Relaxed structures from a DFT study of these cases:
- Sn on Ga's site with added H near the interface of amorphous Al2O3 on amorphous InGaZnO4
- Sn on Ga's site near the interface of amorphous Al2O3 on amorphous InGaZnO4

They can include metastable forms and reference structures, such as a clean host or a free molecule. Learned potentials proposed many of the starting structures, and made any amorphous part.

A periodic cell (Al52Ga19HIn20O158SnZn20), relaxed in r2SCAN:
271
Lattice="11 0 0 0 11 0 0 0 25.6374" pbc="T T T"
O 7.591 9.488 0.223
O 0.309 9.921 0.226
Ga 8.323 3.769 0.331
In 2.588 3.961 0.499
Zn 6.962 0.263 0.703
Zn 3.585 0.582 0.734
O 5.744 7.157 0.666
In 9.44 9.108 1.037
Ga 5.7 5.272 1.114
O 8.97 5.348 1.125
In 3.606 7.521 1.068
O 1.414 7.733 1.137
O 5.88 3.228 1.211
In 10.963 6.157 1.19
O 3.848 5.397 1.3
O 9.158 2.672 1.573
Zn 0.06 2.892 1.639
O 3.384 9.825 1.594
O 0.441 0.969 1.729
O 3.08 2.238 1.669
Zn 1.508 9.673 1.834
O 0.962 4.489 2.169
O 5.833 0.338 2.343
O 8.831 10.623 2.424
O 9.648 7.571 2.523
Ga 5.876 2.162 2.664
O 6.396 5.507 2.9
Zn 8.47 5.84 2.995
Ga 10.393 0.325 3.077
O 4.291 7.685 3.061
Ga 2.884 2.071 3.479
Zn 8.93 2.907 3.47
O 0.416 9.75 3.471
In 4.293 9.898 3.505
O 1.022 6.714 3.682
O 7.296 2.08 3.821
O 4.631 2.698 3.942
Ga 10.748 8.017 3.944
Ga 1.348 4.879 3.965
In 7.369 10.916 4.04
O 2.893 0.377 4.135
Zn 5.007 4.661 4.072
Zn 2.853 7.122 4.19
In 6.031 7.269 4.243
O 9.435 4.556 4.266
O 6.102 9.3 4.283
O 1.615 3.032 4.361
O 10.16 1.481 4.484
O 3.206 5.216 4.588
O 7.944 6.853 4.959
O 2.918 8.835 5.043
Zn 1.592 10.226 5.033
O 8.686 10.146 5.503
O 6.149 0.679 5.635
Zn 0.074 3.037 5.63
O 6.197 4.189 5.609
Ga 5.631 2.412 5.731
O 10.647 8.225 5.738
O 0.838 4.984 5.895
In 8.324 4.955 5.97
O 5.066 6.849 6.11
In 9.734 0.627 6.468
In 2.729 4.2 6.465
In 8.64 8.265 6.52
O 3.924 2.458 6.561
Zn 0.289 6.625 6.701
O 0.764 10.808 6.716
In 3.823 8.319 6.852
Zn 2.599 1.013 7.004
O 9.606 2.75 6.969
O 3.931 10.46 7.136
O 1.376 2.621 7.183
O 9.434 6.371 7.312
Zn 5.723 5.492 7.382
In 6.372 10.895 7.501
O 1.712 7.739 7.58
O 6.991 8.863 7.676
O 6.073 2.091 7.93
O 7.473 4.618 7.852
Ga 0.733 9.324 7.865
O 8.403 0.504 8.114
O 4.029 4.635 8.093
Ga 4.417 2.71 8.491
In 8.009 2.676 8.504
O 10.079 9.057 8.658
In 0.177 3.11 8.789
O 4.141 8.398 8.942
Zn 8.669 5.698 8.991
Ga 3.774 10.31 8.996
O 3.232 1.257 9.068
O 5.992 6.225 9.342
O 1.899 9.834 9.292
O 5.555 10.595 9.503
O 9.482 3.975 9.647
Zn 2.254 7.694 9.566
In 6.286 8.358 9.557
O 10.805 1.257 9.707
Zn 1.52 0.577 10
O 1.691 3.833 10.041
In 9.265 10.896 10.022
Ga 4.594 5.287 10.087
O 4.597 3.406 10.263
O 0.542 6.853 10.322
O 8.436 7.137 10.303
Ga 10.112 7.973 10.279
O 7.944 1.786 10.455
O 3.182 6.416 10.709
Zn 6.419 0.666 10.903
Ga 3.004 2.97 11.101
O 7.669 10.139 11.131
O 10.369 9.494 11.306
In 1.293 5.296 11.546
Zn 7.201 6.063 11.505
In 9.106 3.008 11.606
O 5.878 8.287 11.602
O 2.291 1.32 11.674
O 3.288 9.334 11.791
O 5.325 5.7 11.932
Ga 4.324 7.382 11.919
Zn 3.871 0.043 12.124
O 5.137 1.373 12.189
O 10.986 3.326 12.331
O 8.153 4.671 12.418
O 2.837 4.116 12.522
O 10.211 0.769 12.8
Ga 0.873 1.57 12.853
Sn 7.417 9.083 12.866
Ga 10.747 9.901 13.074
Zn 4.419 4.694 13.407
O 0.712 8.254 13.446
Ga 2.439 8.943 13.366
O 0.482 5.53 13.492
O 3.47 7.314 13.514
O 7.889 2.161 13.638
Ga 6.038 1.81 13.729
O 1.442 10.69 13.795
O 6.392 10.548 13.948
Al 7.725 4.066 14.032
O 5.92 3.674 14.051
Al 0.057 3.943 14.124
O 1.018 2.464 14.385
Al 0.607 6.888 14.542
O 9.536 9.913 14.498
H 6.133 7.705 14.599
In 9.293 1.063 14.826
O 9.407 3.791 14.858
O 7.403 5.573 15.054
O 3.101 9.191 15.136
O 4.137 5.605 15.371
Al 3.635 7.426 15.364
O 5.654 7.541 15.425
O 5.362 1.414 15.465
O 10.156 7.135 15.481
O 1.958 6.675 15.616
Al 1.881 10.385 15.601
Al 6.233 10.883 15.671
O 3.079 3.331 15.877
Al 5.805 5.616 15.941
Al 9.832 8.883 15.893
O 0.664 4.24 16.031
Al 1.417 2.465 16.12
Al 2.464 4.988 16.08
Al 8.621 6.426 16.064
O 7.874 0.244 16.26
O 2.214 0.914 16.309
O 8.226 8.202 16.361
O 0.431 9.589 16.363
O 10.529 1.851 16.468
Al 4.609 2.703 16.463
Al 9.809 3.538 16.686
O 5.56 9.7 16.796
O 5.745 4.052 16.876
Al 6.591 8.213 17.01
O 8.922 5.097 17.21
O 8.083 2.749 17.254
O 3.913 7.616 17.299
O 6.678 6.367 17.427
Al 7.303 4.25 17.69
O 2.721 10.107 17.738
Al 7.909 1.096 17.813
O 2.502 5.186 17.849
Al 4.191 9.268 17.845
O 4.269 1.87 17.969
O 1.538 2.546 18.062
Al 0.96 9.541 18.101
Al 2.619 0.978 18.172
Al 2.728 6.834 18.379
O 10.326 3.482 18.511
O 1.365 7.896 18.555
O 6.485 0.494 18.667
Al 10.892 1.764 18.69
Al 1.172 4.27 18.682
O 10.222 9.072 18.676
O 0.876 0.186 18.837
O 9.334 0.793 18.8
O 6.809 8.483 18.762
O 0.134 5.707 18.936
Al 7.234 6.753 19.195
Al 9.479 5.006 19.267
Al 10.708 7.409 19.321
O 7.504 4.686 19.383
O 8.965 6.788 19.369
Al 5.103 1.464 19.509
O 4.576 9.296 19.632
Al 9.491 10.287 19.718
Al 6.394 9.944 19.833
O 3.313 0.83 19.935
O 3.477 6.703 19.971
O 1.918 4.21 20.364
O 5.963 6.349 20.362
O 0.476 1.905 20.469
O 5.992 2.76 20.472
O 7.998 10.183 20.561
Al 1.009 0.183 20.742
Al 6.164 4.583 20.82
Al 4.87 7.73 20.762
O 5.563 0.31 20.902
O 2.057 9.709 20.854
O 9.8 4.663 20.986
O 0.121 7.438 21.044
Al 3.757 10.399 20.986
Al 2.976 5.445 21.094
O 10.46 10.394 21.134
Al 1.337 2.972 21.51
O 6.231 8.74 21.473
O 4.405 4.545 21.655
Al 6.61 1.621 21.848
Al 1.669 8.151 21.802
Al 0.087 5.75 21.858
O 3.644 8.262 22.009
O 1.864 6.27 22.184
Al 7.602 9.594 22.179
O 8.275 2.319 22.273
O 7.2 4.84 22.322
Al 8.872 4.17 22.419
O 2.734 2.439 22.521
O 1.047 0.462 22.555
O 0.503 3.982 22.66
O 3.886 10.899 22.789
Al 4.176 3.354 22.948
Al 10.634 10.245 22.908
O 6.986 0.08 23.031
O 9.082 9.068 23.018
O 5.637 2.383 23.149
O 9.807 5.921 23.119
Al 2.511 0.845 23.34
O 0.786 8.85 23.291
O 5.041 6.429 23.58
Al 4.173 7.905 23.64
Al 6.592 5.75 23.731
Al 9.301 7.449 23.783
Al 5.361 10.815 23.785
Al 8.731 1.725 23.9
O 10.028 0.536 24.2
O 9.34 3.537 24.209
O 7.598 7.156 24.202
Al 0.122 3.95 24.347
O 5.386 9.104 24.273
O 4.092 3.478 24.708
O 2.851 8.04 24.761
O 2.191 0.54 24.999
Al 1.07 8.392 25.028
Al 5.744 2.645 25.054
O 6.714 4.589 25.105
O 5.214 0.816 25.25
O 7.527 1.95 25.201
O 1.002 5.174 25.224
O 10.289 7.664 25.241
Al 6.589 8.211 25.229
O 0.63 2.586 25.333
Al 0.481 0.754 25.51

A periodic cell (Al52Ga19HIn20O158SnZn20, charge +2), relaxed in r2SCAN:
271
Lattice="11 0 0 0 11 0 0 0 25.6374" pbc="T T T"
O 7.562 9.466 0.24
Ga 8.294 3.737 0.307
O 0.268 9.909 0.255
In 2.575 3.942 0.504
Zn 6.931 0.239 0.661
Zn 3.536 0.528 0.682
O 5.697 7.176 0.658
In 9.406 9.078 1.048
Ga 5.699 5.295 1.06
O 8.982 5.306 1.095
In 3.578 7.503 1.08
O 1.391 7.711 1.148
O 5.847 3.22 1.176
In 10.954 6.132 1.157
O 3.847 5.368 1.356
O 9.082 2.642 1.599
Zn 10.983 2.894 1.63
O 3.343 9.817 1.627
O 3.099 2.19 1.659
O 0.427 0.974 1.751
Zn 1.467 9.639 1.834
O 0.945 4.459 2.185
O 5.834 0.265 2.365
O 9.653 7.536 2.539
O 8.809 10.593 2.465
Ga 5.792 2.097 2.558
O 6.424 5.552 2.849
Zn 8.479 5.801 2.944
Ga 10.378 0.304 3.079
O 4.328 7.698 3.082
Ga 2.848 2.006 3.445
Zn 8.85 2.877 3.487
O 0.415 9.737 3.497
In 4.282 9.879 3.506
O 1.065 6.713 3.719
O 7.161 2.088 3.812
O 4.605 2.684 3.895
Zn 4.995 4.687 3.891
Ga 1.355 4.876 3.961
Ga 10.755 7.99 3.956
In 7.383 10.899 4.091
O 9.435 4.527 4.237
Zn 2.89 7.119 4.225
In 6.083 7.317 4.245
O 2.945 0.38 4.254
O 1.682 3.022 4.398
O 10.134 1.484 4.479
O 6.037 9.373 4.484
O 3.248 5.199 4.571
O 7.976 6.875 4.981
Zn 1.597 10.173 5.038
O 2.954 8.818 5.111
Ga 5.771 2.422 5.445
O 6.261 4.219 5.471
O 8.772 10.071 5.464
Zn 0.138 2.988 5.641
O 10.712 8.177 5.765
O 6.595 0.885 5.909
O 0.894 4.93 5.906
In 8.407 4.986 5.954
O 5.127 6.836 6.107
In 2.814 4.059 6.349
In 9.789 0.574 6.431
In 8.712 8.232 6.543
O 4.211 2.431 6.626
Zn 0.38 6.586 6.705
O 0.846 10.781 6.738
In 3.9 8.287 6.887
Zn 2.775 0.937 7.025
O 9.742 2.698 7.015
Zn 5.746 5.297 7.091
O 1.55 2.555 7.187
O 4.165 10.4 7.236
O 9.507 6.304 7.322
O 1.782 7.706 7.632
In 6.421 10.806 7.608
O 7.448 4.569 7.815
O 7.093 8.792 7.752
Ga 0.838 9.318 7.896
O 4.11 4.652 8.037
O 8.486 0.464 8.092
In 8.122 2.625 8.495
O 6.151 1.92 8.636
Ga 4.463 2.65 8.551
O 10.18 9.073 8.692
In 0.291 3.068 8.79
Zn 8.728 5.592 8.981
O 4.267 8.282 8.984
O 3.368 1.151 9.066
Ga 3.926 10.209 9.124
O 2.022 9.773 9.34
O 0.032 1.183 9.62
O 9.491 3.852 9.647
Zn 2.251 7.675 9.621
In 6.386 8.173 9.611
O 5.739 10.422 9.675
Ga 4.408 5.273 9.811
O 6.043 6.077 9.879
In 9.452 10.916 9.887
O 1.724 3.96 10.027
Zn 1.741 0.537 10.119
O 8.413 7.133 10.147
O 4.509 3.462 10.315
Ga 10.057 7.973 10.302
O 0.545 6.935 10.435
Zn 6.21 1.2 10.514
O 8.143 1.488 10.536
O 3.284 6.418 10.739
Ga 2.934 3.067 11.223
O 9.958 9.515 11.348
Zn 7.24 5.926 11.497
In 1.139 5.286 11.623
O 2.283 1.436 11.718
In 9.173 2.815 11.718
O 5.907 8.636 11.714
O 3.385 9.367 11.805
Ga 4.251 7.536 11.903
O 5.274 1.226 12.172
O 0.009 3.442 12.325
Zn 5 10.358 12.334
O 8.149 4.526 12.361
O 2.845 4.31 12.559
O 5.638 6.375 12.726
O 10.186 0.864 12.795
Ga 0.952 1.472 12.961
O 8.32 7.569 12.963
Ga 10.542 9.918 13.093
Ga 2.359 9.07 13.326
O 0.613 8.332 13.403
Zn 4.341 4.993 13.492
O 3.327 7.38 13.498
O 0.353 5.613 13.552
H 8.819 7.01 13.572
Sn 6.529 8.046 13.636
Ga 5.928 2.039 13.651
O 7.798 2.166 13.676
O 1.329 10.718 13.808
O 5.869 3.837 13.959
Al 7.72 4.098 14.028
Al 0.024 3.982 14.144
O 6.125 9.992 14.054
O 0.995 2.516 14.39
O 9.432 9.98 14.548
Al 0.542 6.989 14.57
In 9.218 1.105 14.868
O 9.37 3.761 14.851
O 7.426 5.637 15.026
O 3.05 9.251 15.103
O 5.282 1.411 15.308
O 4.074 5.674 15.408
Al 3.565 7.49 15.37
O 5.634 7.564 15.393
O 10.075 7.195 15.519
O 1.891 6.729 15.634
Al 1.838 10.413 15.637
Al 6.094 10.85 15.63
O 3.041 3.382 15.866
Al 5.78 5.673 15.904
Al 9.75 8.949 15.937
O 0.612 4.264 16.043
Al 1.387 2.503 16.125
Al 2.403 5.034 16.095
O 7.723 0.272 16.204
Al 8.547 6.475 16.184
O 2.195 0.958 16.287
O 8.12 8.267 16.335
Al 4.564 2.71 16.41
O 0.378 9.616 16.358
O 10.495 1.856 16.47
Al 9.775 3.541 16.695
O 5.733 4.06 16.779
O 5.458 9.736 16.829
Al 6.476 8.237 16.997
O 8.04 2.735 17.242
O 8.882 5.079 17.217
O 3.855 7.645 17.309
O 6.688 6.376 17.388
Al 7.253 4.231 17.676
O 2.647 10.127 17.698
Al 7.835 1.079 17.788
O 4.263 1.867 17.914
O 2.451 5.203 17.858
Al 4.111 9.289 17.879
O 1.501 2.558 18.058
Al 0.899 9.55 18.095
Al 2.584 1.003 18.153
Al 2.675 6.848 18.391
O 10.282 3.48 18.514
O 1.316 7.916 18.569
O 10.152 9.068 18.634
O 6.437 0.486 18.674
Al 10.839 1.759 18.679
Al 1.126 4.277 18.69
O 0.823 0.189 18.834
O 9.277 0.773 18.754
O 6.722 8.477 18.752
O 0.083 5.713 18.929
Al 7.178 6.759 19.19
Al 9.428 5.008 19.257
O 8.911 6.795 19.333
Al 10.659 7.413 19.316
O 7.441 4.692 19.365
Al 5.068 1.471 19.488
O 4.51 9.309 19.649
Al 9.434 10.282 19.696
Al 6.338 9.942 19.834
O 3.293 0.85 19.892
O 3.425 6.709 19.978
O 1.869 4.211 20.366
O 5.912 6.353 20.36
O 0.421 1.903 20.459
O 5.946 2.767 20.46
O 7.948 10.168 20.547
Al 0.941 0.181 20.735
Al 6.115 4.587 20.813
Al 4.814 7.734 20.768
O 5.518 0.32 20.904
O 2.019 9.732 20.86
O 9.746 4.679 20.977
O 0.07 7.447 21.041
Al 3.713 10.434 20.974
Al 2.926 5.447 21.099
O 10.404 10.377 21.117
Al 1.283 2.968 21.503
O 6.176 8.745 21.476
O 4.359 4.55 21.66
Al 6.57 1.626 21.828
Al 1.63 8.154 21.798
Al 0.037 5.754 21.851
O 3.586 8.243 22.021
O 1.806 6.266 22.186
Al 7.563 9.588 22.17
O 8.236 2.318 22.26
O 7.16 4.834 22.313
Al 8.836 4.162 22.412
O 0.978 0.468 22.549
O 2.681 2.434 22.518
O 0.439 3.967 22.653
O 3.836 10.904 22.782
Al 4.126 3.346 22.936
Al 10.583 10.234 22.897
O 6.962 0.083 23.026
O 9.041 9.061 23.016
O 5.589 2.37 23.141
O 9.771 5.909 23.129
Al 2.449 0.837 23.325
O 0.749 8.854 23.294
O 5.007 6.432 23.608
Al 4.132 7.906 23.645
Al 6.562 5.753 23.713
Al 9.27 7.444 23.779
Al 5.323 10.82 23.756
Al 8.685 1.699 23.878
O 9.982 0.517 24.211
O 9.302 3.515 24.211
O 7.567 7.155 24.201
Al 0.088 3.933 24.342
O 5.349 9.114 24.263
O 4.056 3.471 24.703
O 2.822 8.048 24.783
O 2.133 0.521 24.986
Al 5.704 2.63 25.027
Al 1.038 8.391 25.024
O 6.692 4.602 25.101
O 5.183 0.799 25.249
O 7.487 1.939 25.189
O 0.999 5.142 25.222
O 10.264 7.653 25.243
Al 6.55 8.214 25.207
O 0.581 2.574 25.351
Al 0.429 0.742 25.513

A periodic cell (Al52Ga19HIn20O158SnZn20, charge +2), relaxed in r2SCAN:
271
Lattice="11 0 0 0 11 0 0 0 25.6374" pbc="T T T"
O 7.571 9.478 0.227
O 0.271 9.913 0.248
Ga 8.303 3.742 0.3
In 2.583 3.946 0.497
Zn 6.943 0.248 0.668
Zn 3.546 0.525 0.669
O 5.708 7.19 0.668
In 9.406 9.082 1.046
Ga 5.705 5.304 1.059
O 8.988 5.313 1.087
In 3.584 7.509 1.078
O 1.394 7.714 1.144
O 5.85 3.224 1.174
In 10.955 6.141 1.153
O 3.852 5.373 1.355
O 3.097 2.188 1.648
O 9.08 2.649 1.603
Zn 10.981 2.895 1.623
O 3.333 9.822 1.628
O 0.422 0.975 1.744
Zn 1.457 9.636 1.835
O 0.937 4.464 2.179
O 5.821 0.267 2.361
O 9.624 7.543 2.546
O 8.787 10.6 2.461
Ga 5.774 2.099 2.553
O 6.416 5.558 2.858
Zn 8.466 5.8 2.929
Ga 10.357 0.315 3.066
O 4.313 7.698 3.09
Ga 2.829 2.008 3.432
Zn 8.823 2.88 3.486
O 0.382 9.736 3.488
In 4.269 9.882 3.508
O 1.025 6.721 3.719
O 7.136 2.088 3.818
O 4.584 2.69 3.886
Zn 4.97 4.693 3.889
Ga 1.328 4.881 3.953
Ga 10.714 7.997 3.975
In 7.365 10.901 4.103
O 9.387 4.537 4.24
Zn 2.854 7.127 4.207
O 2.929 0.385 4.251
In 6.064 7.317 4.264
O 1.658 3.019 4.387
O 10.102 1.481 4.474
O 6.018 9.375 4.49
O 3.217 5.206 4.561
O 7.945 6.895 5.032
Zn 1.571 10.18 5.01
O 2.924 8.819 5.107
Ga 5.742 2.416 5.441
O 6.214 4.219 5.482
O 8.74 10.065 5.487
Zn 0.087 2.987 5.622
O 10.683 8.181 5.789
O 6.572 0.887 5.924
O 0.848 4.92 5.882
In 8.354 4.986 5.959
O 5.105 6.828 6.128
In 2.769 4.035 6.318
In 9.744 0.581 6.443
O 4.162 2.403 6.604
In 8.674 8.245 6.597
Zn 0.341 6.562 6.701
O 0.813 10.78 6.709
In 3.852 8.261 6.887
Zn 2.707 0.926 6.984
O 9.675 2.696 6.986
Zn 5.693 5.281 7.124
O 1.486 2.552 7.164
O 4.16 10.383 7.22
O 9.473 6.296 7.34
O 1.745 7.68 7.623
In 6.363 10.813 7.635
O 7.398 4.548 7.825
O 7.044 8.817 7.827
Ga 0.768 9.279 7.819
O 4.03 4.614 8.019
O 8.429 0.453 8.109
Ga 4.388 2.615 8.53
In 8.084 2.604 8.494
O 6.088 1.893 8.634
O 10.098 9.059 8.621
In 0.264 3.082 8.786
O 3.271 1.131 9.013
Zn 8.706 5.541 8.978
O 4.209 8.282 8.986
Ga 3.833 10.206 9.081
O 1.934 9.77 9.279
O 10.946 1.176 9.569
O 9.463 3.828 9.623
In 6.298 8.117 9.644
Zn 2.18 7.731 9.653
Ga 4.219 5.211 9.806
O 5.871 6.021 9.842
O 5.586 10.436 9.808
In 9.376 10.922 9.926
O 1.712 3.995 9.992
Zn 1.641 0.52 10.082
O 8.28 7.068 10.125
Ga 9.928 7.921 10.17
O 4.429 3.398 10.306
O 0.457 6.967 10.405
Zn 6.158 1.312 10.538
O 8.09 1.513 10.544
O 3.179 6.417 10.75
Ga 2.822 3.044 11.225
O 9.752 9.413 11.297
Zn 7.026 5.63 11.354
In 1.129 5.368 11.632
O 2.188 1.404 11.677
In 9.231 2.773 11.74
O 3.27 9.263 11.731
O 5.845 8.602 11.824
Zn 4.868 10.332 11.896
Ga 4.18 7.47 11.966
O 5.301 1.123 12.234
O 10.952 3.69 12.268
O 8.033 4.417 12.307
O 2.841 4.307 12.524
O 5.609 6.285 12.694
O 10.141 1.03 12.778
Ga 0.962 1.253 13.045
Ga 9.855 9.005 13.113
O 8.539 7.686 13.193
Ga 2.302 9.114 13.337
O 0.56 8.314 13.447
Zn 4.314 4.871 13.532
O 3.228 7.367 13.518
Sn 6.661 7.842 13.603
Ga 5.962 1.958 13.698
O 0.551 5.644 13.653
O 7.806 2.147 13.785
O 1.585 10.762 13.906
O 5.849 3.763 13.97
Al 7.712 4.067 14.022
Al 0.055 4.016 14.082
O 0.98 2.517 14.328
O 6.72 9.938 14.267
H 7.718 9.989 14.341
O 9.412 9.952 14.634
Al 0.626 7.013 14.672
In 9.366 1.112 14.826
O 9.398 3.854 14.823
O 7.399 5.66 14.975
O 3.153 9.243 15.108
O 5.644 7.574 15.339
O 5.334 1.349 15.365
O 4.088 5.678 15.386
Al 3.607 7.503 15.368
O 10.214 7.265 15.67
Al 1.983 10.446 15.662
O 3.073 3.396 15.826
O 1.953 6.781 15.76
Al 6.249 10.889 15.788
Al 5.776 5.678 15.91
Al 8.657 6.484 16.021
Al 1.402 2.526 16.083
O 0.653 4.273 16.05
Al 2.43 5.046 16.104
Al 9.806 8.991 16.158
O 7.882 0.31 16.286
O 2.253 1.014 16.311
O 8.143 8.211 16.348
O 0.472 9.694 16.344
Al 4.59 2.712 16.393
O 10.533 1.901 16.459
Al 9.804 3.592 16.673
O 5.761 4.052 16.745
O 5.519 9.721 16.837
Al 6.497 8.189 16.989
O 8.892 5.146 17.167
O 8.079 2.81 17.255
O 3.922 7.657 17.323
O 6.602 6.352 17.418
Al 7.269 4.312 17.651
O 2.72 10.168 17.681
Al 7.911 1.171 17.828
O 4.298 1.918 17.921
O 2.503 5.208 17.869
Al 4.164 9.299 17.88
O 1.53 2.59 18.065
Al 0.976 9.6 18.061
Al 2.629 1.06 18.153
Al 2.697 6.873 18.365
O 10.31 3.524 18.5
O 10.136 9.105 18.47
O 6.481 0.53 18.646
O 1.346 7.969 18.566
Al 10.889 1.806 18.683
Al 1.15 4.309 18.672
O 6.747 8.482 18.746
O 0.865 0.21 18.831
O 9.333 0.834 18.794
O 0.11 5.753 18.884
Al 9.455 5.048 19.24
Al 7.199 6.767 19.187
O 8.938 6.833 19.339
Al 10.682 7.441 19.269
O 7.475 4.736 19.354
Al 5.112 1.51 19.478
O 4.545 9.342 19.647
Al 9.472 10.295 19.649
Al 6.376 9.959 19.813
O 3.334 0.89 19.889
O 3.439 6.742 19.966
O 1.871 4.247 20.364
O 5.935 6.377 20.375
O 0.45 1.918 20.461
O 5.983 2.8 20.456
O 7.992 10.175 20.517
Al 0.975 0.193 20.722
Al 6.141 4.615 20.813
Al 4.836 7.76 20.761
O 5.565 0.35 20.884
O 2.072 9.759 20.854
O 9.777 4.706 20.956
O 0.106 7.478 20.997
Al 3.756 10.476 20.959
Al 2.944 5.476 21.086
O 10.454 10.339 21.068
Al 1.299 2.998 21.497
O 6.199 8.778 21.468
O 4.372 4.569 21.654
Al 6.597 1.656 21.824
Al 0.057 5.787 21.827
Al 1.663 8.174 21.777
O 3.611 8.241 22.022
Al 7.591 9.613 22.147
O 1.819 6.287 22.177
O 8.264 2.338 22.252
O 7.188 4.849 22.313
Al 8.873 4.189 22.4
O 0.99 0.466 22.535
O 2.689 2.449 22.514
O 0.44 3.98 22.649
O 3.866 10.931 22.767
Al 4.138 3.363 22.929
Al 10.605 10.233 22.869
O 6.989 0.102 23.015
O 9.062 9.076 22.997
O 5.607 2.392 23.133
O 9.786 5.937 23.103
Al 2.462 0.845 23.311
O 0.766 8.856 23.28
O 5.025 6.438 23.63
Al 4.145 7.909 23.646
Al 6.582 5.761 23.714
Al 5.349 10.829 23.748
Al 9.28 7.461 23.769
Al 8.702 1.711 23.87
O 9.998 0.525 24.192
O 9.317 3.534 24.21
O 7.582 7.166 24.201
Al 0.103 3.938 24.339
O 5.358 9.125 24.259
O 4.065 3.478 24.697
O 2.832 8.056 24.783
O 2.142 0.522 24.972
Al 5.715 2.64 25.022
Al 1.047 8.397 25.015
O 6.702 4.61 25.104
O 5.198 0.807 25.241
O 7.502 1.95 25.182
O 1.01 5.148 25.22
O 10.271 7.661 25.237
Al 6.557 8.221 25.203
O 0.592 2.577 25.348
Al 0.438 0.744 25.5
